Relaxed structures from a DFT study of XeF2 adsorbed on Ir(111), with a quarter layer of O in fcc hollows (2×2)

They can include metastable forms and reference structures, such as a clean host or a free molecule. Learned potentials proposed many of the starting structures, and made any amorphous part.

A slab (F2Ir64O4Xe), relaxed in r2SCAN+rVV10 with the first 32 atoms held:
71
Lattice="10.8437 0 0 -5.4218 9.3909 0 0 0 29" pbc="T T F"
Ir 0 1.565 5
Ir 2.711 1.565 5
Ir 5.422 1.565 5
Ir 8.133 1.565 5
Ir -1.355 3.913 5
Ir 1.355 3.913 5
Ir 4.066 3.913 5
Ir 6.777 3.913 5
Ir -2.711 6.261 5
Ir 0 6.261 5
Ir 2.711 6.261 5
Ir 5.422 6.261 5
Ir -4.066 8.608 5
Ir -1.355 8.608 5
Ir 1.355 8.608 5
Ir 4.066 8.608 5
Ir 1.355 0.783 7.213
Ir 4.066 0.783 7.213
Ir 6.777 0.783 7.213
Ir 9.488 0.783 7.213
Ir 0 3.13 7.213
Ir 2.711 3.13 7.213
Ir 5.422 3.13 7.213
Ir 8.133 3.13 7.213
Ir -1.355 5.478 7.213
Ir 1.355 5.478 7.213
Ir 4.066 5.478 7.213
Ir 6.777 5.478 7.213
Ir -2.711 7.826 7.213
Ir 0 7.826 7.213
Ir 2.711 7.826 7.213
Ir 5.422 7.826 7.213
Ir -1.351 2.348 9.383
Ir 1.359 2.345 9.396
Ir 4.07 2.35 9.382
Ir 6.78 2.346 9.397
Ir -2.702 4.69 9.378
Ir 0.001 4.69 9.383
Ir 2.719 4.691 9.38
Ir 5.422 4.691 9.382
Ir -4.062 7.044 9.383
Ir -1.352 7.041 9.394
Ir 1.36 7.045 9.383
Ir 4.071 7.041 9.397
Ir -5.414 9.386 9.382
Ir -2.709 9.386 9.384
Ir 0.008 9.386 9.38
Ir 2.712 9.387 9.383
Ir 0.062 1.603 11.635
Ir 2.647 1.606 11.632
Ir 5.48 1.601 11.634
Ir 8.064 1.605 11.635
Ir 1.355 3.845 11.633
Ir 6.776 3.847 11.633
Ir -1.354 3.912 11.56
Ir 4.068 3.912 11.56
Ir -2.649 6.289 11.623
Ir -0.061 6.296 11.631
Ir 2.77 6.295 11.634
Ir 5.356 6.295 11.632
Ir -1.349 8.539 11.627
Ir 4.065 8.536 11.636
Ir -4.063 8.606 11.569
Ir 1.357 8.608 11.56
O 4.061 0.782 12.83
O 9.482 0.787 12.815
O 1.353 5.48 12.828
O 6.778 5.483 12.833
F -1.903 7.495 14.561
Xe -3.685 8.348 14.912
F 5.392 9.188 15.27

A slab (F2Ir64O4Xe), relaxed in r2SCAN+rVV10 with the first 32 atoms held:
71
Lattice="10.8437 0 0 -5.4218 9.3909 0 0 0 29" pbc="T T F"
Ir 0 1.565 5
Ir 2.711 1.565 5
Ir 5.422 1.565 5
Ir 8.133 1.565 5
Ir -1.355 3.913 5
Ir 1.355 3.913 5
Ir 4.066 3.913 5
Ir 6.777 3.913 5
Ir -2.711 6.261 5
Ir 0 6.261 5
Ir 2.711 6.261 5
Ir 5.422 6.261 5
Ir -4.066 8.608 5
Ir -1.355 8.608 5
Ir 1.355 8.608 5
Ir 4.066 8.608 5
Ir 1.355 0.783 7.213
Ir 4.066 0.783 7.213
Ir 6.777 0.783 7.213
Ir 9.488 0.783 7.213
Ir 0 3.13 7.213
Ir 2.711 3.13 7.213
Ir 5.422 3.13 7.213
Ir 8.133 3.13 7.213
Ir -1.355 5.478 7.213
Ir 1.355 5.478 7.213
Ir 4.066 5.478 7.213
Ir 6.777 5.478 7.213
Ir -2.711 7.826 7.213
Ir 0 7.826 7.213
Ir 2.711 7.826 7.213
Ir 5.422 7.826 7.213
Ir -1.351 2.347 9.373
Ir 1.358 2.345 9.39
Ir 4.071 2.348 9.374
Ir 6.78 2.345 9.39
Ir -2.703 4.693 9.373
Ir -0.001 4.693 9.375
Ir 2.718 4.692 9.373
Ir 5.421 4.692 9.374
Ir -1.354 7.044 9.387
Ir 4.067 7.043 9.389
Ir -4.065 7.056 9.406
Ir 1.356 7.056 9.406
Ir -5.408 9.382 9.399
Ir -2.718 9.383 9.406
Ir 0.014 9.382 9.399
Ir 2.704 9.383 9.406
Ir 0.063 1.624 11.629
Ir 2.645 1.624 11.624
Ir 5.484 1.624 11.629
Ir 8.066 1.624 11.624
Ir -1.351 3.909 11.56
Ir 1.358 3.853 11.634
Ir 4.071 3.909 11.558
Ir 6.779 3.853 11.634
Ir -2.646 6.273 11.62
Ir -0.066 6.278 11.62
Ir 2.778 6.275 11.625
Ir 5.351 6.281 11.626
Ir -1.355 8.521 11.619
Ir 4.067 8.518 11.622
Ir -4.062 8.608 11.607
Ir 1.359 8.608 11.607
O 4.065 0.779 12.787
O 9.487 0.776 12.784
O 1.357 5.484 12.823
O 6.772 5.484 12.823
F -4.077 8.624 13.544
F 1.352 8.624 13.544
Xe -1.363 6.965 15.184

A slab (F2Ir64O4Xe), relaxed in rev-vdW-DF2 with the first 32 atoms held:
71
Lattice="10.9141 0 0 -5.4571 9.4519 0 0 0 29.1885" pbc="T T F"
Ir 0 1.575 5.033
Ir 2.729 1.575 5.033
Ir 5.457 1.575 5.033
Ir 8.186 1.575 5.033
Ir -1.364 3.938 5.033
Ir 1.364 3.938 5.033
Ir 4.092 3.938 5.033
Ir 6.821 3.938 5.033
Ir -2.729 6.302 5.033
Ir 0 6.302 5.033
Ir 2.729 6.302 5.033
Ir 5.457 6.302 5.033
Ir -4.092 8.664 5.033
Ir -1.364 8.664 5.033
Ir 1.364 8.664 5.033
Ir 4.092 8.664 5.033
Ir 1.364 0.788 7.26
Ir 4.092 0.788 7.26
Ir 6.821 0.788 7.26
Ir 9.55 0.788 7.26
Ir 0 3.15 7.26
Ir 2.729 3.15 7.26
Ir 5.457 3.15 7.26
Ir 8.186 3.15 7.26
Ir -1.364 5.514 7.26
Ir 1.364 5.514 7.26
Ir 4.092 5.514 7.26
Ir 6.821 5.514 7.26
Ir -2.729 7.877 7.26
Ir 0 7.877 7.26
Ir 2.729 7.877 7.26
Ir 5.457 7.877 7.26
Ir -1.361 2.364 9.445
Ir 4.096 2.364 9.445
Ir -2.722 4.722 9.441
Ir 0.001 4.722 9.445
Ir 2.735 4.722 9.441
Ir 5.458 4.723 9.445
Ir -4.09 7.09 9.445
Ir 1.367 7.09 9.445
Ir -5.451 9.449 9.442
Ir -2.728 9.449 9.446
Ir 0.006 9.448 9.442
Ir 2.73 9.449 9.445
Ir 1.368 2.362 9.465
Ir 6.824 2.361 9.464
Ir -1.361 7.087 9.461
Ir 4.095 7.087 9.464
Ir -1.363 3.938 11.635
Ir 4.094 3.938 11.635
Ir -4.091 8.664 11.635
Ir 1.364 8.663 11.638
Ir 0.058 1.609 11.707
Ir 2.672 1.61 11.709
Ir 5.512 1.61 11.705
Ir 8.126 1.611 11.71
Ir 1.365 3.877 11.706
Ir 6.822 3.876 11.706
Ir -2.675 6.333 11.703
Ir -0.059 6.331 11.7
Ir 2.785 6.332 11.703
Ir 5.399 6.335 11.709
Ir -1.368 8.601 11.701
Ir 4.093 8.6 11.708
O 4.096 0.788 12.924
O 9.552 0.79 12.915
O 1.364 5.518 12.927
O 6.822 5.515 12.921
F -0.832 7.484 14.738
Xe 0.964 8.326 15.165
F 2.746 9.158 15.599

A slab (F2Ir64O4Xe), relaxed in vdW-DF2 with the first 32 atoms held:
71
Lattice="11.2731 0 0 -5.6365 9.7628 0 0 0 30.1484" pbc="T T F"
Ir 0 1.627 5.198
Ir 2.818 1.627 5.198
Ir 5.637 1.627 5.198
Ir 8.455 1.627 5.198
Ir -1.409 4.068 5.198
Ir 1.409 4.068 5.198
Ir 4.227 4.068 5.198
Ir 7.045 4.068 5.198
Ir -2.818 6.509 5.198
Ir 0 6.509 5.198
Ir 2.818 6.509 5.198
Ir 5.637 6.509 5.198
Ir -4.227 8.949 5.198
Ir -1.409 8.949 5.198
Ir 1.409 8.949 5.198
Ir 4.227 8.949 5.198
Ir 1.409 0.814 7.499
Ir 4.227 0.814 7.499
Ir 7.045 0.814 7.499
Ir 9.864 0.814 7.499
Ir 0 3.254 7.499
Ir 2.818 3.254 7.499
Ir 5.637 3.254 7.499
Ir 8.455 3.254 7.499
Ir -1.409 5.695 7.499
Ir 1.409 5.695 7.499
Ir 4.227 5.695 7.499
Ir 7.045 5.695 7.499
Ir -2.818 8.136 7.499
Ir 0 8.136 7.499
Ir 2.818 8.136 7.499
Ir 5.637 8.136 7.499
Ir -1.407 2.441 9.746
Ir 4.229 2.441 9.747
Ir -2.811 4.877 9.741
Ir 0 4.88 9.747
Ir 2.826 4.877 9.741
Ir 5.637 4.879 9.746
Ir -4.226 7.323 9.746
Ir 1.411 7.322 9.745
Ir -5.629 9.759 9.741
Ir -2.817 9.761 9.748
Ir 0.007 9.758 9.741
Ir 2.82 9.761 9.744
Ir 1.409 2.441 9.771
Ir 7.046 2.441 9.769
Ir -1.41 7.322 9.765
Ir 4.227 7.322 9.769
Ir -1.407 4.066 12.006
Ir 4.23 4.066 12.005
Ir -4.226 8.948 12.006
Ir 1.412 8.948 12.002
Ir 0.094 1.683 12.113
Ir 2.715 1.689 12.115
Ir 5.732 1.683 12.111
Ir 8.353 1.686 12.113
Ir 1.409 3.962 12.114
Ir 7.046 3.959 12.111
Ir -2.724 6.562 12.108
Ir -0.101 6.562 12.103
Ir 2.913 6.561 12.108
Ir 5.534 6.568 12.113
Ir -1.411 8.839 12.108
Ir 4.226 8.84 12.113
O 4.227 0.815 13.238
O 9.862 0.815 13.24
O 1.408 5.7 13.25
O 7.045 5.697 13.237
F -0.775 7.675 15.127
Xe 1.095 8.228 15.876
F 2.95 8.775 16.607

A slab (F2Ir64O4Xe), relaxed in rev-vdW-DF2 with the first 32 atoms held:
71
Lattice="10.9141 0 0 -5.4571 9.4519 0 0 0 29.1885" pbc="T T F"
Ir 0 1.575 5.033
Ir 2.729 1.575 5.033
Ir 5.457 1.575 5.033
Ir 8.186 1.575 5.033
Ir -1.364 3.938 5.033
Ir 1.364 3.938 5.033
Ir 4.092 3.938 5.033
Ir 6.821 3.938 5.033
Ir -2.729 6.302 5.033
Ir 0 6.302 5.033
Ir 2.729 6.302 5.033
Ir 5.457 6.302 5.033
Ir -4.092 8.664 5.033
Ir -1.364 8.664 5.033
Ir 1.364 8.664 5.033
Ir 4.092 8.664 5.033
Ir 1.364 0.788 7.26
Ir 4.092 0.788 7.26
Ir 6.821 0.788 7.26
Ir 9.55 0.788 7.26
Ir 0 3.15 7.26
Ir 2.729 3.15 7.26
Ir 5.457 3.15 7.26
Ir 8.186 3.15 7.26
Ir -1.364 5.514 7.26
Ir 1.364 5.514 7.26
Ir 4.092 5.514 7.26
Ir 6.821 5.514 7.26
Ir -2.729 7.877 7.26
Ir 0 7.877 7.26
Ir 2.729 7.877 7.26
Ir 5.457 7.877 7.26
Ir -4.09 7.088 9.434
Ir 1.367 7.091 9.441
Ir -5.451 9.45 9.433
Ir 0.007 9.448 9.439
Ir 2.726 9.449 9.442
Ir -2.729 9.45 9.434
Ir -1.364 2.378 9.466
Ir 1.365 2.363 9.457
Ir 4.092 2.377 9.467
Ir 6.822 2.362 9.454
Ir -2.714 4.717 9.46
Ir -0.01 4.718 9.465
Ir 2.743 4.717 9.459
Ir 5.448 4.719 9.466
Ir -1.361 7.088 9.454
Ir 4.094 7.088 9.455
Ir -4.089 8.662 11.631
Ir 0.064 1.586 11.697
Ir 2.664 1.592 11.697
Ir 5.519 1.595 11.69
Ir 8.123 1.599 11.689
Ir -1.359 3.938 11.686
Ir 1.365 3.861 11.693
Ir 4.096 3.938 11.685
Ir 6.822 3.864 11.692
Ir -0.061 6.35 11.687
Ir 2.788 6.35 11.692
Ir -2.679 6.354 11.7
Ir 5.405 6.353 11.695
Ir -1.37 8.606 11.698
Ir 4.103 8.607 11.698
Ir 1.368 8.661 11.67
O 4.096 0.793 12.914
O 9.546 0.793 12.914
O 1.364 5.513 12.887
O 6.821 5.508 12.894
F -1.373 3.952 13.641
F 4.082 3.952 13.64
Xe 1.37 8.644 14.793

A slab (F2Ir64O4Xe), relaxed in vdW-DF2 with the first 32 atoms held:
71
Lattice="11.2731 0 0 -5.6365 9.7628 0 0 0 30.1484" pbc="T T F"
Ir 0 1.627 5.198
Ir 2.818 1.627 5.198
Ir 5.637 1.627 5.198
Ir 8.455 1.627 5.198
Ir -1.409 4.068 5.198
Ir 1.409 4.068 5.198
Ir 4.227 4.068 5.198
Ir 7.045 4.068 5.198
Ir -2.818 6.509 5.198
Ir 0 6.509 5.198
Ir 2.818 6.509 5.198
Ir 5.637 6.509 5.198
Ir -4.227 8.949 5.198
Ir -1.409 8.949 5.198
Ir 1.409 8.949 5.198
Ir 4.227 8.949 5.198
Ir 1.409 0.814 7.499
Ir 4.227 0.814 7.499
Ir 7.045 0.814 7.499
Ir 9.864 0.814 7.499
Ir 0 3.254 7.499
Ir 2.818 3.254 7.499
Ir 5.637 3.254 7.499
Ir 8.455 3.254 7.499
Ir -1.409 5.695 7.499
Ir 1.409 5.695 7.499
Ir 4.227 5.695 7.499
Ir 7.045 5.695 7.499
Ir -2.818 8.136 7.499
Ir 0 8.136 7.499
Ir 2.818 8.136 7.499
Ir 5.637 8.136 7.499
Ir 2.816 0.001 9.732
Ir 8.452 0 9.735
Ir -4.226 7.319 9.734
Ir 1.411 7.32 9.736
Ir -5.629 9.761 9.729
Ir 0.007 9.761 9.732
Ir 1.407 2.442 9.762
Ir 7.043 2.442 9.76
Ir -1.41 2.458 9.774
Ir 4.225 2.458 9.775
Ir -2.803 4.87 9.767
Ir -0.01 4.873 9.776
Ir 2.834 4.87 9.767
Ir 5.627 4.874 9.776
Ir -1.41 7.323 9.761
Ir 4.225 7.323 9.762
Ir -4.223 8.943 12.004
Ir 1.413 8.943 12.017
Ir 0.094 1.644 12.102
Ir 2.716 1.65 12.104
Ir 5.732 1.649 12.096
Ir 8.354 1.655 12.098
Ir 1.408 3.918 12.094
Ir 7.045 3.924 12.093
Ir -1.404 4.071 12.056
Ir 4.23 4.071 12.055
Ir -2.721 6.601 12.099
Ir -0.112 6.602 12.089
Ir 2.924 6.6 12.095
Ir 5.533 6.602 12.093
Ir -1.41 8.868 12.102
Ir 4.233 8.868 12.102
O 1.408 5.689 13.152
O 7.044 5.686 13.165
O 4.228 0.822 13.258
O 9.857 0.822 13.26
F -1.413 4.094 14.056
F 4.22 4.093 14.055
Xe 1.41 8.918 15.628
